Relaxed structures: F-43m CdTe(110) on F-43m InSb(110)

1 cell of CdTe(110) on 1 of InSb(110), with [1-10] along [1-10]; the film is strained by +0.0% and +0.0% in the plane and +0.2% along its normal. The learned potential PET-MAD placed the film on the substrate, for up to three pairs of terminations. DFT then relaxed up to 6 Å on each side of the interface, with the rest of the substrate held and the rest of the film rigid, and the same atoms of each slab alone.

The interface (10 Cd, 10 In, 10 Sb and 10 Te atoms), relaxed in r2SCAN+rVV10:
40
Lattice="4.6157 0 0 0 6.5275 0 0 0 57.6" pbc="T T F"
Sb 0 5.098 6.657
In 2.305 3.734 7.474
In 0.006 6.472 9.158
Sb 2.314 1.583 9.252
In 2.308 3.264 11.526
Sb 0 4.896 11.526
In 0 0 13.834
Sb 2.308 1.632 13.834
In 2.308 3.264 16.142
Sb 0 4.896 16.142
In 0 0 18.45
Sb 2.308 1.632 18.45
In 2.308 3.264 20.758
Sb 0 4.896 20.758
In 0 0 23.065
Sb 2.308 1.632 23.065
In 2.31 3.252 25.371
Sb 0.003 4.881 25.36
In 0.002 0.086 27.583
Sb 2.311 1.68 27.689
Cd 2.321 3.366 29.897
Te 0.013 5.048 29.978
Cd 0.035 0.202 32.281
Te 2.341 1.824 32.272
Cd 2.358 3.455 34.57
Te 0.05 5.087 34.57
Cd 0.05 0.192 36.882
Te 2.358 1.823 36.882
Cd 2.358 3.455 39.194
Te 0.05 5.087 39.194
Cd 0.05 0.192 41.507
Te 2.358 1.823 41.507
Cd 2.358 3.455 43.819
Te 0.05 5.087 43.819
Cd 0.05 0.192 46.131
Te 2.358 1.823 46.131
Te 0.049 5.036 48.394
Cd 2.358 3.387 48.522
Cd 0.05 0.661 50.14
Te 2.358 1.974 50.943

The strained slab of F-43m CdTe(110) alone (10 Cd and 10 Te atoms), relaxed in r2SCAN+rVV10:
20
Lattice="4.6157 0 0 0 6.5275 0 0 0 34.56" pbc="T T F"
Te 0.05 5.232 6.689
Cd 2.357 3.924 7.495
Cd 0.049 0.123 9.107
Te 2.356 1.769 9.237
Cd 2.358 3.455 11.497
Te 0.05 5.087 11.497
Cd 0.05 0.192 13.809
Te 2.358 1.823 13.809
Cd 2.358 3.455 16.122
Te 0.05 5.087 16.122
Cd 0.05 0.192 18.434
Te 2.358 1.823 18.434
Cd 2.358 3.455 20.746
Te 0.05 5.087 20.746
Cd 0.05 0.192 23.058
Te 2.358 1.823 23.058
Te 0.049 5.036 25.322
Cd 2.358 3.387 25.449
Cd 0.05 0.661 27.067
Te 2.358 1.974 27.871
